Relaxed crystal structures

Mg14Ga2O17 (Fmm2), relaxed in r2SCAN+U:
{"group": "Fmm2", "cell": {"a": 12.364, "b": 12.521, "c": 8.236}, "sites": [["Ga", "8d", 0.1381, 0, 0.125], ["Mg", "8c", 0, 0.1353, 0.91], ["Mg", "8d", 0.1205, 0, 0.6463], ["Mg", "8c", 0, 0.1247, 0.3789], ["Mg", "16e", 0.2551, 0.1281, 0.8856], ["Mg", "16e", 0.1241, 0.2604, 0.1421], ["O", "4a", 0, 0, 0.0376], ["O", "8d", 0.1602, 0, 0.8828], ["O", "8c", 0, 0.1708, 0.1531], ["O", "8d", 0.1172, 0, 0.3662], ["O", "8c", 0, 0.1132, 0.6432], ["O", "16e", 0.2482, 0.121, 0.1352], ["O", "16e", 0.1313, 0.249, 0.8928]]}

FeSbO4 (Cmmm), relaxed in r2SCAN+U:
{"group": "Cmmm", "cell": {"a": 6.452, "b": 6.693, "c": 3.091}, "sites": [["Fe", "2a", 0, 0, 0], ["Sb", "2c", 0.5, 0, 0.5], ["O", "4h", 0.1968, 0, 0.5], ["O", "4i", 0, 0.3075, 0]]}
